Relaxed point defects in La3BiSe3 (P213)

Each is one defect in a periodic cell, named by the atoms that it adds and removes. Nearby atoms may have rearranged, and its site needn't be the most stable one. Unless it was free, the lattice is the bulk crystal's, which may come from another functional.

One Se vacancy (Bi12La36Se35, net moment 1.1 μB), relaxed in r2SCAN:
83
Lattice="9.3434 0 -9.3434 -9.3434 -9.3434 18.6868 -18.6868 -9.3434 0" pbc="T T T"
Bi -8.633 -8.633 -8.633
Se 6.299 -1.617 -7.68
Se 2.97 -2.991 -7.63
Se -6.333 -6.333 -6.333
Bi -0.949 -3.944 -5.265
La -11.626 -10.47 -4.678
La 2.341 -3.549 -4.665
Bi 3.966 -0.734 -3.946
La -4.614 -6.985 -3.673
Se -10.967 -7.701 -3.031
Se -7.623 -6.374 -3.007
La -8.204 -9.359 -2.373
La -0.955 -4.691 -2.18
Se -11.026 -11.026 -1.682
Se -1.69 -1.69 -1.69
Se 1.663 -3.045 -1.617
La -14.021 -11.626 -1.127
Bi -3.944 -5.265 -0.949
Se -14.686 -8.658 -0.679
Se -5.345 -8.656 -0.64
La -2.397 -8.187 -0.06
La -11.716 -8.204 -0.016
La -7.024 -5.808 -0.016
La 2.325 -5.827 0.042
Bi -8.619 -8.619 0.725
Se -0.663 -5.37 0.743
Se -9.984 -5.345 0.687
La -9.359 -11.716 1.14
La -0.011 -2.369 1.161
Se -12.374 -10.967 1.642
Se -15.697 -12.334 1.695
La -5.808 -9.36 2.32
La -15.157 -9.332 2.281
La -3.549 -4.665 2.341
La -12.875 -13.987 2.385
Se -12.351 -7.623 2.969
Se -2.991 -7.63 2.97
Se -6.311 -6.311 3.032
La -9.36 -7.024 3.536
La 0.042 -7.019 3.516
Se -18.001 -10.023 4.001
Se -8.656 -9.984 3.998
Bi -0.734 -3.946 3.966
La -16.302 -12.875 4.7
La -11.613 -10.474 4.658
Se -4.034 -4.034 5.309
Se -13.337 -13.337 5.35
Bi -5.265 -10.293 5.4
Bi -14.717 -10.048 5.394
La -4.665 -7.002 5.794
Se -10.954 -7.701 6.299
Se -1.617 -7.68 6.299
Se -16.992 -15.697 6.353
Se -7.63 -6.374 6.353
La -8.187 -9.403 6.946
La -19.814 -14.021 7.061
Se -17.044 -12.374 7.72
Se -7.701 -12.387 7.732
Se -11.023 -11.023 7.663
La -14.028 -11.613 8.213
Bi -13.293 -14.717 8.639
Bi -3.946 -5.378 8.609
Se -5.37 -8.601 8.681
La -2.369 -8.182 9.333
La -16.406 -15.157 9.355
Se -19.366 -14.686 10.029
Bi -8.643 -8.643 10.044
La -9.403 -11.741 10.499
Se -12.387 -10.954 10.986
Se -15.718 -12.351 11.064
La -13.016 -13.957 11.702
La -5.827 -9.301 11.668
Se -21.677 -16.992 12.333
Se -6.296 -6.296 12.391
La -18.676 -16.406 12.873
Bi -19.391 -13.293 13.313
Se -8.601 -10.006 13.317
La -11.523 -10.299 13.995
La -16.328 -13.016 14.073
La -23.33 -16.302 15.156
La -8.182 -9.354 16.318
La -19.817 -14.028 16.417
La -14.035 -11.523 17.731
